Relaxed structures: P-3m1 PtSe2(0001) on P6/mmm TaB2(0001)

9 cells of PtSe2(0001) on 13 of TaB2(0001), with [2-1-10] along [7-5-20]; the film is strained by −0.7% and −0.7% in the plane and +1.1% along its normal. The learned potential PET-MAD placed the film on the substrate, for up to three pairs of terminations. DFT then relaxed up to 6 Å on each side of the interface, with the rest of the substrate held and the rest of the film rigid, and the same atoms of each slab alone.

The interface (104 B, 27 Pt, 54 Se and 52 Ta atoms), relaxed in r2SCAN+rVV10:
237
Lattice="-3.082 10.6763 0 -7.7049 -8.0072 0 0 0 40.32" pbc="T T F"
B -7.703 -6.23 6.716
B -7.704 -4.451 6.715
B -4.622 -4.451 6.715
B -6.162 -3.561 6.716
B -9.245 -1.782 6.715
B -6.163 -1.782 6.715
B -3.081 -1.782 6.715
B -7.703 -0.891 6.716
B -4.621 -0.891 6.716
B -1.539 -0.891 6.716
B -7.704 0.887 6.715
B -4.622 0.887 6.715
B -1.54 0.887 6.715
B -9.244 1.778 6.716
B -6.162 1.777 6.716
B -3.08 1.777 6.716
B -9.245 3.556 6.715
B -6.163 3.556 6.715
B -3.081 3.556 6.715
B -7.703 4.447 6.716
B -4.621 4.447 6.716
B -1.539 4.447 6.716
B -4.622 6.225 6.715
B -6.162 7.116 6.716
B -3.08 7.116 6.716
B -3.081 8.894 6.715
Ta -6.164 -5.34 8.344
Ta -7.705 -2.671 8.344
Ta -4.623 -2.671 8.344
Ta -9.246 -0.002 8.344
Ta -6.164 -0.002 8.344
Ta -3.082 -0.002 8.344
Ta -7.705 2.667 8.344
Ta -4.623 2.667 8.344
Ta -1.541 2.667 8.344
Ta -6.164 5.336 8.344
Ta -3.082 5.336 8.344
Ta -4.623 8.005 8.344
Ta -3.082 10.674 8.344
B -7.705 -6.228 9.98
B -7.706 -4.449 9.98
B -4.624 -4.449 9.98
B -6.164 -3.559 9.98
B -9.247 -1.779 9.98
B -6.165 -1.78 9.98
B -3.083 -1.779 9.98
B -7.705 -0.89 9.98
B -4.623 -0.89 9.98
B -1.541 -0.89 9.98
B -7.706 0.89 9.98
B -4.624 0.89 9.98
B -1.542 0.89 9.98
B -9.246 1.779 9.98
B -6.164 1.779 9.98
B -3.082 1.779 9.98
B -9.247 3.559 9.98
B -6.165 3.559 9.98
B -3.083 3.559 9.98
B -7.705 4.448 9.98
B -4.623 4.448 9.98
B -1.541 4.448 9.98
B -4.624 6.228 9.98
B -6.164 7.117 9.98
B -3.082 7.117 9.98
B -3.083 8.897 9.98
Ta -6.164 -5.338 11.622
Ta -7.705 -2.669 11.622
Ta -4.623 -2.669 11.622
Ta -9.246 0 11.622
Ta -6.164 0 11.622
Ta -3.082 0 11.622
Ta 0 0 11.622
Ta -7.705 2.669 11.622
Ta -4.623 2.669 11.622
Ta -1.541 2.669 11.622
Ta -6.164 5.338 11.622
Ta -3.082 5.338 11.622
Ta -4.623 8.007 11.622
B -7.705 -6.228 13.277
B -7.705 -4.448 13.277
B -4.623 -4.448 13.277
B -6.164 -3.559 13.277
B -9.246 -1.779 13.277
B -6.164 -1.779 13.277
B -3.082 -1.779 13.277
B -7.705 -0.89 13.277
B -4.623 -0.89 13.277
B -1.541 -0.89 13.277
B -7.705 0.89 13.277
B -4.623 0.89 13.277
B -1.541 0.89 13.277
B -9.246 1.779 13.277
B -6.164 1.779 13.277
B -3.082 1.779 13.277
B -9.246 3.559 13.277
B -6.164 3.559 13.277
B -3.082 3.559 13.277
B -7.705 4.448 13.277
B -4.623 4.448 13.277
B -1.541 4.448 13.277
B -4.623 6.228 13.277
B -6.164 7.117 13.277
B -3.082 7.117 13.277
B -3.082 8.897 13.277
Ta -6.16 -5.345 14.93
Ta -7.699 -2.675 14.911
Ta -4.621 -2.658 14.914
Ta -9.251 -0.001 14.925
Ta -6.174 -0.008 14.911
Ta -3.08 0.006 14.928
Ta -0.002 0 14.94
Ta -7.72 2.666 14.935
Ta -4.63 2.669 14.905
Ta -1.531 2.661 14.931
Ta -6.157 5.349 14.908
Ta -3.079 5.331 14.906
Ta -4.621 8.021 14.933
B -7.697 -6.237 16.62
B -7.703 -4.451 16.613
B -4.611 -4.435 16.562
B -6.166 -3.554 16.59
B -9.244 -1.798 16.565
B -6.165 -1.778 16.593
B -3.081 -1.773 16.61
B -7.7 -0.891 16.587
B -4.628 -0.894 16.585
B -1.536 -0.879 16.618
B -7.711 0.889 16.613
B -4.641 0.895 16.561
B -1.538 0.896 16.629
B -9.257 1.777 16.621
B -6.182 1.773 16.587
B -3.08 1.781 16.578
B -9.243 3.555 16.631
B -6.165 3.566 16.562
B -3.09 3.557 16.561
B -7.702 4.447 16.581
B -4.623 4.448 16.567
B -1.527 4.437 16.59
B -4.618 6.224 16.562
B -6.16 7.136 16.591
B -3.083 7.117 16.58
B -3.089 8.896 16.628
Ta -6.149 -5.317 18.105
Ta -4.638 -2.703 18.14
Ta -7.729 -2.637 18.143
Ta -9.238 -0.023 18.108
Ta -6.127 0.008 18.139
Ta -3.108 -0.002 18.103
Ta -4.618 2.663 18.074
Ta -6.17 5.339 18.072
Ta -3.083 5.349 18.078
Ta -7.686 2.694 18.186
Ta -1.576 2.677 18.182
Ta -4.61 7.977 18.192
Ta -3.084 10.671 18.258
Se -7.563 -5.879 20.144
Se -9.03 1.483 20.145
Se -1.921 -0.922 20.152
Se -3.351 2.808 20.282
Se -6.682 4.179 20.293
Se -3.82 6.388 20.292
Se -4.637 -3.162 20.673
Se -8.118 -2.397 20.678
Se -5.722 0.238 20.667
Pt -0.002 0.01 21.578
Pt -9.715 -0.948 21.939
Pt -3.679 0.913 21.947
Pt -4.614 4.463 21.893
Pt -5.078 -5.262 21.953
Pt -8.681 -4.439 21.976
Pt -2.577 -2.633 21.96
Pt -7.212 1.756 21.953
Pt -6.154 -1.77 22.092
Se -1.552 1.392 23.032
Se -8.81 3.329 23.03
Se -3.499 8.65 23.034
Se -5.242 2.459 23.214
Se -2.571 4.919 23.221
Se -6.035 5.991 23.228
Se -6.617 -3.912 23.302
Se -4.064 -1.103 23.29
Se -7.775 -0.286 23.288
Se -7.19 -5.925 25.726
Se -4.622 -3.256 25.726
Se -8.217 -2.366 25.726
Se -2.054 -0.587 25.726
Se -5.649 0.303 25.726
Se -9.245 1.192 25.726
Se -3.081 2.972 25.726
Se -6.676 3.861 25.726
Se -4.108 6.53 25.726
Pt -7.704 -8.001 27.044
Pt -5.136 -5.332 27.044
Pt -8.731 -4.442 27.044
Pt -2.567 -2.663 27.044
Pt -6.163 -1.773 27.044
Pt -9.758 -0.884 27.044
Pt -3.595 0.896 27.044
Pt -7.19 1.785 27.044
Pt -4.622 4.455 27.044
Se -6.676 -3.849 28.361
Se -4.108 -1.18 28.361
Se -7.704 -0.29 28.361
Se -1.54 1.489 28.361
Se -5.136 2.379 28.361
Se -8.731 3.268 28.361
Se -2.567 5.048 28.361
Se -6.163 5.937 28.361
Se -3.594 8.606 28.361
Se -7.188 -5.925 31.082
Se -4.619 -3.256 31.082
Se -8.215 -2.366 31.082
Se -2.051 -0.587 31.082
Se -5.647 0.303 31.082
Se -9.242 1.193 31.082
Se -3.078 2.972 31.082
Se -6.674 3.862 31.082
Se -4.106 6.531 31.082
Pt -7.699 -8.001 32.382
Pt -5.131 -5.332 32.382
Pt -8.727 -4.442 32.382
Pt -2.563 -2.663 32.382
Pt -6.159 -1.773 32.382
Pt -9.754 -0.884 32.382
Pt -3.59 0.896 32.382
Pt -7.186 1.786 32.382
Pt -4.617 4.455 32.382
Se -6.672 -3.85 33.703
Se -4.104 -1.181 33.703
Se -7.699 -0.291 33.703
Se -1.535 1.488 33.703
Se -5.131 2.378 33.703
Se -8.727 3.268 33.703
Se -2.563 5.047 33.703
Se -6.158 5.937 33.703
Se -3.59 8.606 33.703

The strained slab of P-3m1 PtSe2(0001) alone (27 Pt and 54 Se atoms), relaxed in r2SCAN+rVV10:
81
Lattice="-3.082 10.6763 0 -7.7049 -8.0072 0 0 0 26.88" pbc="T T F"
Se -7.195 -5.923 6.779
Se -4.627 -3.253 6.779
Se -8.223 -2.363 6.779
Se -2.059 -0.584 6.779
Se -5.654 0.306 6.779
Se -9.249 1.195 6.778
Se -3.086 2.974 6.779
Se -6.683 3.864 6.779
Se -4.113 6.532 6.779
Pt -5.14 -5.329 8.102
Pt -2.572 -2.66 8.102
Pt -6.168 -1.77 8.102
Pt -0.003 0.008 8.101
Pt -3.599 0.899 8.102
Pt -7.195 1.787 8.102
Pt -1.031 3.567 8.103
Pt -4.627 4.456 8.102
Pt -2.058 7.126 8.102
Se -6.682 -3.847 9.404
Se -4.113 -1.178 9.404
Se -7.71 -0.289 9.405
Se -1.545 1.49 9.404
Se -5.142 2.38 9.405
Se -8.736 3.27 9.403
Se -2.573 5.049 9.404
Se -6.168 5.939 9.404
Se -3.6 8.608 9.404
Se -7.193 -5.916 12.125
Se -4.625 -3.247 12.125
Se -8.221 -2.357 12.125
Se -2.057 -0.578 12.125
Se -5.652 0.312 12.125
Se -9.248 1.202 12.125
Se -3.084 2.981 12.125
Se -6.68 3.871 12.125
Se -4.111 6.54 12.125
Pt -7.707 -7.992 13.443
Pt -5.139 -5.323 13.443
Pt -8.734 -4.433 13.443
Pt -2.57 -2.654 13.443
Pt -6.166 -1.764 13.443
Pt -9.762 -0.874 13.443
Pt -3.598 0.905 13.443
Pt -7.193 1.795 13.443
Pt -4.625 4.464 13.443
Se -6.68 -3.84 14.76
Se -4.111 -1.171 14.76
Se -7.707 -0.281 14.76
Se -1.543 1.498 14.76
Se -5.139 2.388 14.76
Se -8.734 3.277 14.76
Se -2.57 5.057 14.76
Se -6.166 5.947 14.76
Se -3.598 8.616 14.76
Se -7.191 -5.916 17.481
Se -4.623 -3.247 17.481
Se -8.218 -2.357 17.481
Se -2.054 -0.578 17.481
Se -5.65 0.312 17.481
Se -9.245 1.202 17.481
Se -3.082 2.981 17.481
Se -6.677 3.871 17.481
Se -4.109 6.54 17.481
Pt -7.703 -7.992 18.781
Pt -5.135 -5.323 18.781
Pt -8.73 -4.433 18.781
Pt -2.566 -2.654 18.781
Pt -6.162 -1.764 18.781
Pt -9.757 -0.874 18.781
Pt -3.593 0.905 18.781
Pt -7.189 1.795 18.781
Pt -4.621 4.464 18.781
Se -6.675 -3.841 20.102
Se -4.107 -1.171 20.102
Se -7.703 -0.282 20.102
Se -1.539 1.498 20.102
Se -5.134 2.387 20.102
Se -8.73 3.277 20.102
Se -2.566 5.056 20.102
Se -6.162 5.946 20.102
Se -3.593 8.615 20.102
